Relaxed surfaces of Tb2Ni3Ir (R-3m)

Miller indices refer to the conventional cell with roughly a = 5.1 Å, c = 12.5 Å. A slab's termination, or an adsorbate's site, needn't be the most stable one. Unless it was free, the lattice is the bulk crystal's, which may come from another functional.

A (10-11) slab with N added as an adsorbate (4 Ir, 1 N, 12 Ni and 8 Tb atoms), relaxed in RPBE with the first 15 atoms held:
25
Lattice="5.1396 0 0 0 9.2063 0 0 0 23.807" pbc="T T F"
Ni 2.57 6.136 6.641
Tb 0 4.794 6.926
Tb 2.57 8.949 6.971
Ni 1.278 2.251 8.605
Ni 3.861 2.251 8.605
Ir 2.57 4.547 8.551
Ni 1.276 6.893 8.602
Ni 3.864 6.893 8.602
Ir 0 9.2 8.555
Tb 0 4.524 10.126
Tb 2.57 9.178 10.119
Ni 2.57 3.005 10.649
Ni 0 7.636 10.658
Tb 0 1.463 11.188
Tb 2.57 6.117 11.181
Ni 1.305 3.776 12.729
Ni 3.839 3.773 12.729
Ir 0 6.097 12.725
Ni 3.902 8.35 12.731
Ni 1.237 8.351 12.729
Ir 2.572 1.45 12.874
N 2.568 8.894 13.891
Tb 0.014 1.914 14.38
Tb 2.568 6.361 14.415
Ni 0.002 4.667 14.686

A (10-11) slab with N added as an adsorbate (4 Ir, 1 N, 12 Ni and 8 Tb atoms), relaxed in RPBE with the first 15 atoms held:
25
Lattice="5.1396 0 0 0 9.2063 0 0 0 23.807" pbc="T T F"
Ni 2.57 6.136 6.641
Tb 0 4.794 6.926
Tb 2.57 8.949 6.971
Ni 1.278 2.251 8.605
Ni 3.861 2.251 8.605
Ir 2.57 4.547 8.551
Ni 1.276 6.893 8.602
Ni 3.864 6.893 8.602
Ir 0 9.2 8.555
Tb 0 4.524 10.126
Tb 2.57 9.178 10.119
Ni 2.57 3.005 10.649
Ni 0 7.636 10.658
Tb 0 1.463 11.188
Tb 2.57 6.117 11.181
Ni 3.881 3.749 12.598
Ni 1.349 3.76 12.644
Ir 2.498 1.423 12.686
Ir 0.017 6.123 12.699
Ni 1.258 8.39 12.663
Ni 3.816 8.362 12.671
Ni 0.136 4.498 14.541
Tb 4.524 1.836 14.574
Tb 2.706 5.438 14.658
N 3.958 3.777 15.511

A (10-11) slab (4 Ir, 12 Ni and 8 Tb atoms), relaxed in RPBE with the first 15 atoms held:
24
Lattice="5.1396 0 0 0 9.2063 0 0 0 23.807" pbc="T T F"
Ni 2.57 6.136 6.641
Tb 0 4.794 6.926
Tb 2.57 8.949 6.971
Ni 1.278 2.251 8.605
Ni 3.861 2.251 8.605
Ir 2.57 4.547 8.551
Ni 1.276 6.893 8.602
Ni 3.864 6.893 8.602
Ir 0 9.2 8.555
Tb 0 4.524 10.126
Tb 2.57 9.178 10.119
Ni 2.57 3.005 10.649
Ni 0 7.636 10.658
Tb 0 1.463 11.188
Tb 2.57 6.117 11.181
Ni 1.294 3.746 12.703
Ni 3.846 3.746 12.704
Ni 1.292 8.389 12.698
Ni 3.847 8.389 12.697
Ir 2.57 1.44 12.751
Ir 0 6.094 12.757
Tb 0.004 1.685 14.337
Tb 2.569 5.857 14.382
Ni 0 4.501 14.664
